Relaxed structures from a DFT study of Al on Mo's site paired with one Mo vacancy in Mo3Al (Pm-3n)

They can include metastable forms and reference structures, such as a clean host or a free molecule. Learned potentials proposed many of the starting structures, and made any amorphous part.

A periodic cell (Al33Mo94), relaxed in r2SCAN:
127
Lattice="9.8923 9.8923 0 9.8923 0 9.8923 9.8923 -9.8923 0" pbc="T T T"
Mo 7.42 -6.185 0.001
Mo 12.371 -6.18 0.009
Al 9.896 -4.957 0.002
Mo 7.424 -3.715 0.002
Mo 12.36 -1.234 -0.001
Al 9.874 -0.001 0.003
Al 19.785 -0.001 0.02
Mo 12.36 1.233 -0.001
Mo 7.424 3.713 0.002
Al 9.896 4.956 0.002
Mo 7.42 6.183 0.001
Mo 12.371 6.179 0.009
Al 4.906 -0.001 0.056
Mo 9.897 -7.442 1.236
Mo 4.978 -2.503 1.24
Mo 9.887 -2.473 1.235
Mo 14.838 -2.467 1.234
Mo 4.978 2.5 1.24
Mo 9.887 2.471 1.235
Mo 14.838 2.465 1.234
Mo 9.897 7.439 1.236
Al 12.421 -7.427 2.472
Mo 8.664 -4.959 2.472
Mo 11.136 -4.96 2.472
Mo 13.604 -4.936 2.472
Mo 16.074 -4.94 2.472
Al 7.426 -2.47 2.472
Al 12.36 -2.472 2.472
Al 17.313 -2.469 2.472
Mo 6.108 -0.001 2.472
Mo 8.596 -0.001 2.472
Mo 11.119 -0.001 2.472
Mo 13.587 -0.001 2.472
Mo 16.082 -0.001 2.472
Mo 18.541 -0.001 2.472
Al 21.229 -0.001 2.472
Al 7.426 2.468 2.472
Al 12.36 2.471 2.472
Al 17.313 2.467 2.472
Mo 13.604 4.935 2.472
Mo 16.074 4.938 2.472
Mo 8.664 4.958 2.472
Mo 11.136 4.958 2.472
Al 12.421 7.426 2.472
Mo 14.87 -7.392 3.704
Mo 9.887 -2.473 3.709
Mo 14.838 -2.467 3.71
Mo 19.789 -2.453 3.709
Mo 9.887 2.471 3.709
Mo 14.838 2.465 3.71
Mo 19.789 2.451 3.708
Mo 14.87 7.39 3.704
Mo 12.371 -6.18 4.935
Mo 17.317 -6.179 4.942
Al 14.84 -4.945 4.946
Al 19.789 -4.937 4.943
Mo 12.364 -3.715 4.947
Mo 17.312 -3.709 4.943
Mo 12.36 -1.234 4.944
Al 4.906 -0.001 4.888
Al 9.874 -0.001 4.941
Al 14.843 -0.001 4.949
Al 19.785 -0.001 4.924
Mo 12.36 1.233 4.945
Mo 12.364 3.714 4.947
Mo 17.312 3.707 4.943
Al 14.84 4.943 4.946
Al 19.789 4.935 4.942
Mo 12.371 6.179 4.935
Mo 17.317 6.177 4.942
Mo 7.398 -1.237 4.951
Mo 17.32 -1.237 4.953
Mo 22.244 -1.232 4.985
Mo 7.398 1.235 4.951
Mo 17.32 1.235 4.953
Mo 22.244 1.23 4.985
Mo 14.836 -7.432 6.176
Mo 9.891 -2.477 6.179
Mo 14.834 -2.474 6.185
Mo 19.778 -2.463 6.188
Mo 9.891 2.475 6.18
Mo 14.834 2.473 6.185
Mo 19.778 2.462 6.188
Mo 14.837 7.431 6.177
Al 17.307 -7.418 7.415
Mo 13.6 -4.947 7.418
Mo 16.073 -4.947 7.418
Mo 18.548 -4.947 7.418
Mo 21.02 -4.947 7.418
Al 12.362 -2.477 7.412
Al 17.307 -2.476 7.421
Al 22.254 -2.477 7.424
Mo 8.655 -0.001 7.421
Mo 11.121 -0.001 7.417
Mo 13.602 -0.001 7.421
Mo 16.062 -0.001 7.436
Mo 18.547 -0.001 7.415
Mo 21.013 -0.001 7.419
Mo 23.495 -0.001 7.415
Mo 25.955 -0.001 7.4
Al 12.362 2.475 7.412
Al 17.307 2.474 7.421
Al 22.254 2.475 7.424
Mo 13.6 4.945 7.418
Mo 16.073 4.945 7.418
Mo 18.547 4.945 7.418
Mo 21.02 4.945 7.418
Al 17.307 7.416 7.415
Mo 19.778 -7.431 8.649
Mo 19.778 7.429 8.649
Mo 14.836 -2.461 8.66
Mo 19.783 -2.477 8.657
Mo 24.727 -2.474 8.651
Mo 14.837 2.46 8.66
Mo 19.783 2.475 8.657
Mo 24.727 2.473 8.651
Al 14.84 -4.949 9.89
Mo 22.256 -3.715 9.889
Mo 12.351 -1.232 9.851
Mo 17.291 -1.237 9.885
Mo 27.213 -1.237 9.883
Al 24.735 -0.001 9.887
Mo 12.352 1.23 9.851
Mo 17.291 1.235 9.886
Mo 27.213 1.235 9.883
Mo 22.256 3.714 9.889
Al 14.84 4.947 9.89

A periodic cell (Al33Mo94), relaxed in r2SCAN:
127
Lattice="9.8923 9.8923 0 9.8923 0 9.8923 9.8923 -9.8923 0" pbc="T T T"
Al 9.889 -4.997 0.047
Mo 7.431 -3.713 0.002
Mo 12.354 -3.714 -0.001
Mo 2.476 -1.233 0.017
Mo 7.426 -1.238 0.003
Al 4.965 0 0
Mo 7.424 6.186 -0.001
Mo 12.368 6.178 0.006
Al 19.779 0.042 0.054
Mo 4.946 -2.479 1.234
Mo 9.894 -2.472 1.236
Mo 14.837 -2.469 1.234
Mo 4.966 2.485 1.235
Mo 9.897 2.475 1.23
Mo 14.826 2.47 1.233
Mo 9.882 7.43 1.236
Al 12.362 -7.414 2.438
Al 17.334 2.478 2.417
Mo 13.606 -4.953 2.472
Mo 8.658 -4.92 2.503
Mo 11.129 -4.935 2.494
Mo 16.079 -4.941 2.469
Al 7.418 -2.472 2.472
Al 12.366 -2.476 2.473
Al 17.305 -2.474 2.47
Al 21.018 -0.084 2.53
Mo 3.767 0.014 2.458
Mo 6.198 0.002 2.473
Mo 8.673 0.004 2.473
Mo 11.127 0.003 2.474
Mo 13.586 0.001 2.471
Mo 16.051 0.004 2.472
Mo 18.468 -0.011 2.504
Al 7.429 2.478 2.477
Al 12.363 2.479 2.476
Mo 16.077 4.933 2.469
Mo 8.664 4.952 2.474
Mo 11.129 4.951 2.475
Mo 13.604 4.952 2.472
Al 12.374 7.422 2.475
Mo 19.753 2.441 3.611
Mo 14.834 -7.412 3.702
Mo 9.895 -2.468 3.708
Mo 14.838 -2.469 3.71
Mo 19.771 -2.481 3.722
Mo 9.897 2.473 3.718
Mo 14.846 2.471 3.703
Mo 14.837 7.414 3.708
Mo 12.381 -6.178 4.921
Al 9.898 -4.963 4.936
Al 14.844 -4.94 4.944
Mo 12.361 -3.71 4.948
Mo 17.313 -3.709 4.947
Mo 7.426 -1.238 4.943
Mo 17.31 -1.239 4.949
Mo 22.268 -1.242 4.936
Al 4.956 0.001 4.939
Al 19.782 -0.004 4.928
Mo 7.427 1.238 4.949
Mo 17.31 1.237 4.924
Mo 22.268 1.241 4.904
Mo 17.31 3.704 4.919
Al 14.841 4.944 4.944
Mo 12.367 6.174 4.942
Mo 17.317 6.181 4.944
Mo 17.32 -6.18 4.953
Al 19.787 -4.953 4.966
Mo 12.358 -1.237 4.95
Al 9.891 0.007 4.968
Al 14.832 0.001 4.952
Mo 12.357 1.235 4.955
Mo 12.359 3.709 4.956
Mo 19.784 2.461 6.109
Mo 14.838 -7.419 6.176
Mo 9.896 -2.478 6.183
Mo 14.833 -2.471 6.185
Mo 19.781 -2.47 6.195
Mo 9.892 2.476 6.243
Mo 14.834 2.473 6.182
Mo 14.841 7.418 6.18
Al 17.32 -7.42 7.416
Mo 13.601 -4.95 7.414
Mo 16.074 -4.949 7.418
Mo 18.55 -4.941 7.442
Mo 21.02 -4.942 7.442
Al 12.363 -2.474 7.426
Al 17.308 -2.474 7.424
Al 22.256 -2.474 7.417
Mo 8.657 -0.006 7.447
Mo 11.124 -0.01 7.446
Mo 13.597 0.003 7.433
Mo 16.073 0.002 7.422
Mo 18.547 0.004 7.397
Mo 21.02 0.002 7.399
Mo 23.49 -0.001 7.402
Mo 25.965 0.001 7.413
Al 12.352 2.473 7.421
Al 17.317 2.473 7.4
Al 22.249 2.469 7.396
Mo 13.602 4.942 7.418
Mo 16.076 4.942 7.416
Mo 18.55 4.939 7.404
Mo 21.021 4.94 7.406
Al 17.311 7.416 7.414
Mo 19.787 2.478 8.639
Mo 24.721 2.472 8.649
Mo 19.786 -7.425 8.74
Mo 14.838 -2.471 8.659
Mo 19.787 -2.492 8.662
Mo 24.73 -2.472 8.652
Mo 14.846 2.474 8.655
Mo 19.78 7.437 8.655
Mo 17.283 -6.185 9.86
Mo 22.288 -6.183 9.874
Al 14.838 -4.948 9.89
Mo 22.255 -1.239 9.889
Mo 27.212 -1.234 9.883
Al 19.786 -0.001 9.878
Al 24.726 0.001 9.884
Mo 12.418 1.244 9.865
Mo 17.322 1.24 9.889
Mo 22.251 1.237 9.884
Mo 27.185 1.239 9.864
Mo 17.32 3.713 9.887
Mo 22.254 3.709 9.882
Al 14.844 4.952 9.89
Al 19.789 4.951 9.886

A periodic cell (Al33Mo94), relaxed in r2SCAN:
127
Lattice="9.8923 9.8923 0 9.8923 0 9.8923 9.8923 -9.8923 0" pbc="T T T"
Mo 12.358 -6.196 0.002
Mo 2.44 -1.235 0.005
Mo 7.416 -1.237 0.002
Al 4.93 -0.006 0.003
Mo 7.418 1.238 0.003
Mo 7.424 3.717 -0.001
Mo 7.415 6.195 0.002
Mo 12.381 6.186 0.006
Al 9.832 -7.378 1.221
Mo 4.946 -2.482 1.234
Mo 9.895 -2.489 1.234
Mo 14.84 -2.471 1.233
Mo 4.94 2.479 1.236
Mo 9.895 2.48 1.231
Mo 14.844 2.467 1.234
Mo 9.884 7.471 1.214
Mo 18.491 0.043 2.428
Al 12.357 -7.445 2.473
Mo 8.651 -4.951 2.485
Mo 11.133 -4.966 2.476
Mo 13.609 -4.964 2.473
Mo 16.077 -4.935 2.465
Al 7.417 -2.476 2.47
Al 12.367 -2.484 2.47
Al 17.314 -2.456 2.463
Al 21.021 -0.077 2.523
Mo 3.767 0.006 2.476
Mo 6.199 -0.001 2.47
Mo 8.673 0 2.475
Mo 11.13 -0.003 2.475
Mo 13.591 -0.006 2.467
Mo 16.064 0.01 2.48
Al 7.415 2.48 2.47
Al 12.371 2.478 2.469
Al 17.313 2.488 2.471
Mo 16.067 4.938 2.473
Mo 8.661 4.959 2.465
Mo 11.129 4.959 2.463
Mo 13.603 4.955 2.47
Al 12.375 7.426 2.473
Mo 14.832 -7.413 3.709
Mo 9.896 -2.48 3.708
Mo 14.843 -2.47 3.706
Mo 19.779 -2.471 3.701
Mo 9.896 2.469 3.695
Mo 14.845 2.47 3.709
Mo 14.837 7.411 3.71
Mo 19.769 2.445 3.758
Mo 12.378 -6.179 4.935
Mo 17.318 -6.181 4.941
Al 14.846 -4.941 4.945
Mo 12.364 -3.714 4.947
Mo 17.313 -3.705 4.936
Mo 7.423 -1.241 4.941
Mo 12.362 -1.242 4.947
Mo 17.313 -1.234 4.942
Mo 22.271 -1.243 4.94
Al 4.959 -0.001 4.946
Al 19.779 -0.01 4.933
Mo 7.427 1.234 4.938
Mo 12.359 1.23 4.943
Mo 17.31 1.234 4.942
Mo 22.271 1.237 4.929
Mo 12.361 3.707 4.943
Mo 17.308 3.707 4.943
Al 9.895 4.95 4.942
Al 14.838 4.942 4.949
Al 19.789 4.935 4.946
Mo 12.368 6.174 4.936
Mo 17.316 6.178 4.947
Al 9.892 -0.006 4.984
Al 14.833 -0.001 4.954
Mo 14.845 -7.42 6.18
Mo 9.898 -2.487 6.19
Mo 14.832 -2.472 6.183
Mo 19.782 -2.464 6.185
Mo 9.893 2.479 6.168
Mo 14.83 2.47 6.185
Mo 19.783 2.461 6.196
Mo 14.843 7.418 6.181
Al 17.314 -7.422 7.407
Mo 16.078 -4.95 7.415
Mo 13.604 -4.944 7.415
Mo 18.548 -4.944 7.417
Mo 21.02 -4.946 7.418
Al 12.361 -2.471 7.424
Al 17.308 -2.473 7.415
Al 22.258 -2.475 7.413
Mo 13.591 0.001 7.429
Mo 16.069 -0.002 7.429
Mo 18.546 0 7.41
Mo 21.021 0 7.412
Mo 23.497 -0.004 7.415
Mo 25.976 0 7.412
Al 12.361 2.471 7.407
Al 17.305 2.473 7.42
Al 22.262 2.471 7.414
Mo 13.598 4.939 7.419
Mo 16.075 4.947 7.421
Mo 18.55 4.943 7.416
Mo 21.023 4.943 7.416
Al 17.316 7.419 7.416
Mo 8.67 0 7.477
Mo 11.109 -0.005 7.477
Mo 19.788 -7.479 8.594
Mo 14.839 -2.471 8.656
Mo 19.785 -2.486 8.653
Mo 24.732 -2.473 8.653
Mo 14.826 2.468 8.66
Mo 19.786 2.482 8.667
Mo 24.74 2.471 8.655
Mo 19.781 7.481 8.667
Mo 17.312 -6.19 9.88
Al 14.844 -4.95 9.89
Al 19.782 -4.971 9.877
Mo 17.322 -3.707 9.887
Mo 22.248 -3.71 9.885
Mo 22.266 -1.239 9.889
Mo 27.263 -1.22 9.878
Al 19.786 -0.007 9.887
Al 24.763 -0.003 9.889
Mo 12.364 1.224 9.86
Mo 22.262 1.234 9.891
Mo 27.248 1.218 9.879
Mo 22.258 3.711 9.885
Al 14.837 4.947 9.89
Al 19.789 4.987 9.885

A periodic cell (Al33Mo94), relaxed in r2SCAN:
127
Lattice="9.8923 9.8923 0 9.8923 0 9.8923 9.8923 -9.8923 0" pbc="T T T"
Al 14.826 -4.955 0.002
Mo 7.412 -1.23 0
Mo 2.453 -1.08 0.031
Mo 7.428 1.238 0
Mo 12.355 6.254 0.009
Mo 10.024 -9.76 0.07
Al 9.771 -7.274 1.243
Mo 4.95 -2.453 1.231
Mo 9.899 -2.494 1.235
Mo 14.834 -2.485 1.23
Mo 4.957 2.493 1.232
Mo 9.902 2.477 1.229
Mo 14.836 2.477 1.227
Mo 9.882 7.466 1.218
Al 12.379 -7.477 2.449
Mo 8.646 -4.954 2.484
Mo 11.138 -5.004 2.475
Mo 13.61 -4.977 2.483
Mo 16.08 -4.941 2.467
Al 7.42 -2.475 2.466
Al 12.364 -2.502 2.46
Al 17.311 -2.455 2.468
Mo 3.788 -0.024 2.48
Mo 6.2 0.002 2.459
Mo 8.672 -0.002 2.466
Mo 11.133 -0.008 2.462
Mo 13.593 -0.009 2.465
Mo 16.066 0.007 2.459
Mo 18.529 0.056 2.47
Al 7.422 2.478 2.466
Al 12.37 2.48 2.467
Al 17.29 2.484 2.48
Mo 16.063 4.942 2.471
Mo 8.657 4.956 2.467
Mo 11.126 4.963 2.466
Mo 13.599 4.964 2.464
Al 12.38 7.424 2.469
Al 21.039 -0.102 2.627
Mo 14.834 -7.41 3.709
Mo 9.897 -2.487 3.699
Mo 14.836 -2.472 3.702
Mo 19.776 -2.464 3.711
Mo 9.895 2.471 3.692
Mo 14.839 2.469 3.707
Mo 14.838 7.412 3.709
Mo 19.772 2.434 3.773
Mo 12.382 -6.184 4.932
Mo 17.319 -6.183 4.938
Al 14.847 -4.942 4.948
Mo 12.366 -3.715 4.942
Mo 17.312 -3.706 4.938
Mo 7.418 -1.243 4.937
Mo 12.366 -1.246 4.935
Mo 17.311 -1.237 4.947
Al 4.957 0 4.945
Al 9.893 -0.009 4.933
Al 14.84 -0.002 4.939
Mo 7.422 1.233 4.934
Mo 12.365 1.229 4.935
Mo 22.268 1.235 4.928
Mo 17.306 3.708 4.942
Al 9.895 4.944 4.942
Al 14.838 4.94 4.948
Al 19.79 4.935 4.945
Mo 12.368 6.166 4.938
Mo 17.314 6.178 4.942
Mo 22.275 -1.254 4.953
Al 19.778 -0.014 4.965
Mo 17.306 1.234 4.951
Mo 12.362 3.697 4.956
Mo 14.839 -7.42 6.179
Mo 9.894 -2.47 6.181
Mo 14.832 -2.472 6.18
Mo 19.786 -2.473 6.189
Mo 9.9 2.459 6.16
Mo 14.824 2.466 6.182
Mo 19.785 2.465 6.194
Mo 14.837 7.414 6.179
Al 17.31 -7.418 7.4
Mo 21.019 -4.97 7.414
Mo 13.6 -4.936 7.422
Mo 16.075 -4.944 7.416
Mo 18.543 -4.939 7.411
Al 12.365 -2.471 7.434
Al 17.31 -2.468 7.414
Al 22.257 -2.498 7.425
Mo 8.655 -0.005 7.413
Mo 11.127 -0.02 7.416
Mo 13.604 -0.036 7.388
Mo 16.076 0.001 7.431
Mo 18.547 0.002 7.417
Mo 21.026 -0.006 7.417
Mo 23.491 -0.008 7.415
Mo 25.972 -0.004 7.424
Al 12.372 2.418 7.449
Al 17.312 2.471 7.418
Al 22.261 2.472 7.415
Mo 13.599 4.915 7.416
Mo 16.074 4.94 7.421
Mo 18.548 4.943 7.416
Mo 21.022 4.949 7.416
Al 17.307 7.413 7.41
Mo 19.767 -7.398 8.606
Mo 14.848 -2.453 8.653
Mo 19.791 -2.491 8.651
Mo 24.724 -2.491 8.651
Mo 14.865 2.502 8.655
Mo 19.791 2.477 8.667
Mo 24.731 2.479 8.651
Mo 19.772 7.443 8.653
Mo 22.221 -6.291 9.868
Mo 17.297 -6.169 9.873
Al 14.826 -4.924 9.89
Al 19.781 -4.945 9.881
Mo 22.25 -3.786 9.888
Mo 17.312 -3.697 9.884
Mo 22.263 -1.254 9.89
Mo 27.22 -1.232 9.875
Al 19.79 -0.012 9.886
Al 24.732 -0.005 9.886
Al 14.811 0.051 9.881
Mo 22.259 1.233 9.89
Mo 27.226 1.23 9.869
Mo 17.324 3.711 9.891
Mo 22.259 3.725 9.885
Al 19.796 4.964 9.888
Mo 17.322 6.19 9.889

A periodic cell (Al33Mo94), relaxed in r2SCAN:
127
Lattice="9.8923 9.8923 0 9.8923 0 9.8923 9.8923 -9.8923 0" pbc="T T T"
Mo 12.327 -6.111 0.031
Al 14.826 -4.945 0.004
Mo 2.47 -1.248 0.038
Mo 7.415 -1.237 0.001
Mo 7.413 1.239 0.004
Mo 7.41 3.705 0.001
Mo 12.352 6.175 0.01
Mo 9.972 -9.814 0.076
Mo 4.95 -2.473 1.233
Mo 9.9 -2.48 1.237
Mo 14.834 -2.473 1.233
Mo 9.889 2.47 1.237
Mo 14.844 2.473 1.227
Mo 9.877 7.433 1.224
Al 9.804 -7.281 1.257
Mo 4.892 2.478 1.254
Mo 3.782 0.033 2.432
Mo 11.15 -5 2.476
Mo 13.589 -5.011 2.482
Mo 8.658 -4.949 2.483
Mo 16.065 -4.939 2.469
Al 7.422 -2.479 2.467
Al 12.368 -2.51 2.471
Al 17.307 -2.46 2.471
Mo 6.194 -0.01 2.457
Mo 8.669 0.001 2.473
Mo 11.132 -0.004 2.468
Mo 13.592 -0.009 2.468
Mo 16.068 0.012 2.456
Mo 18.537 0.04 2.467
Al 7.383 2.473 2.472
Al 12.368 2.475 2.473
Al 17.31 2.483 2.486
Mo 8.646 4.943 2.475
Mo 16.069 4.936 2.472
Mo 11.122 4.951 2.47
Mo 13.6 4.952 2.468
Al 12.381 7.417 2.48
Al 21.045 -0.089 2.609
Mo 14.775 -7.408 3.693
Mo 9.896 -2.484 3.703
Mo 14.839 -2.47 3.705
Mo 19.774 -2.473 3.712
Mo 9.884 2.47 3.697
Mo 14.845 2.47 3.704
Mo 14.838 7.416 3.706
Mo 19.819 2.433 3.779
Mo 12.378 -6.197 4.879
Mo 17.316 -6.185 4.944
Al 14.841 -4.945 4.945
Mo 17.309 -3.709 4.939
Mo 7.414 -1.241 4.938
Mo 12.371 -1.247 4.941
Mo 17.312 -1.239 4.95
Mo 22.271 -1.235 4.941
Al 4.949 0.007 4.93
Al 9.894 -0.008 4.938
Al 14.843 -0.001 4.94
Mo 7.42 1.235 4.938
Mo 12.366 1.229 4.949
Mo 17.313 1.236 4.947
Mo 22.264 1.256 4.889
Mo 12.364 3.706 4.95
Mo 17.31 3.708 4.943
Al 9.893 4.942 4.948
Al 14.84 4.947 4.945
Al 19.793 4.932 4.945
Mo 12.368 6.176 4.933
Mo 17.318 6.178 4.941
Mo 12.364 -3.721 4.951
Al 19.78 -0.019 4.954
Mo 14.846 -7.421 6.169
Mo 9.894 -2.472 6.184
Mo 14.835 -2.476 6.182
Mo 19.783 -2.469 6.189
Mo 9.905 2.458 6.173
Mo 14.829 2.474 6.174
Mo 19.776 2.459 6.191
Mo 14.837 7.425 6.176
Al 17.326 -7.42 7.412
Mo 16.077 -4.951 7.414
Mo 13.601 -4.946 7.42
Mo 18.546 -4.94 7.416
Mo 21.021 -4.943 7.418
Al 12.366 -2.478 7.43
Al 17.311 -2.474 7.416
Al 22.255 -2.471 7.411
Mo 8.652 -0.013 7.415
Mo 11.119 -0.016 7.431
Mo 13.608 -0.011 7.417
Mo 16.084 -0.003 7.422
Mo 18.548 0.003 7.412
Mo 21.024 0.006 7.41
Mo 23.491 0.003 7.407
Mo 25.972 0 7.419
Al 12.376 2.488 7.415
Al 17.307 2.47 7.419
Al 22.259 2.475 7.38
Mo 13.601 4.945 7.414
Mo 16.072 4.944 7.423
Mo 18.545 4.94 7.411
Mo 21.02 4.941 7.417
Al 17.305 7.411 7.409
Mo 19.826 -7.423 8.642
Mo 24.725 -2.479 8.649
Mo 24.729 2.478 8.643
Mo 19.773 7.417 8.649
Mo 14.846 -2.474 8.651
Mo 19.789 -2.478 8.653
Mo 14.837 2.485 8.655
Mo 19.787 2.475 8.666
Al 12.505 1.259 9.801
Mo 17.313 -6.178 9.879
Al 14.836 -4.942 9.889
Al 19.767 -4.937 9.884
Mo 17.317 -3.702 9.887
Mo 22.245 -3.7 9.88
Mo 22.261 -1.224 9.891
Mo 27.203 -1.241 9.878
Al 14.849 -0.006 9.871
Al 19.781 -0.004 9.886
Al 24.726 0 9.882
Mo 22.256 1.239 9.886
Mo 27.218 1.226 9.874
Mo 22.256 3.699 9.881
Al 19.777 4.94 9.891
Mo 17.314 6.186 9.89
